Relaxed crystal structures

ZnFeO2 (C2/m), relaxed in r2SCAN+U:
{"group": "C2/m", "cell": {"a": 5.228, "b": 3.067, "c": 5.229, "beta": 106.59}, "sites": [["Fe", "2a", 0, 0, 0], ["Zn", "2d", 0, 0.5, 0.5], ["O", "4i", 0.7692, 0, 0.2572]]}
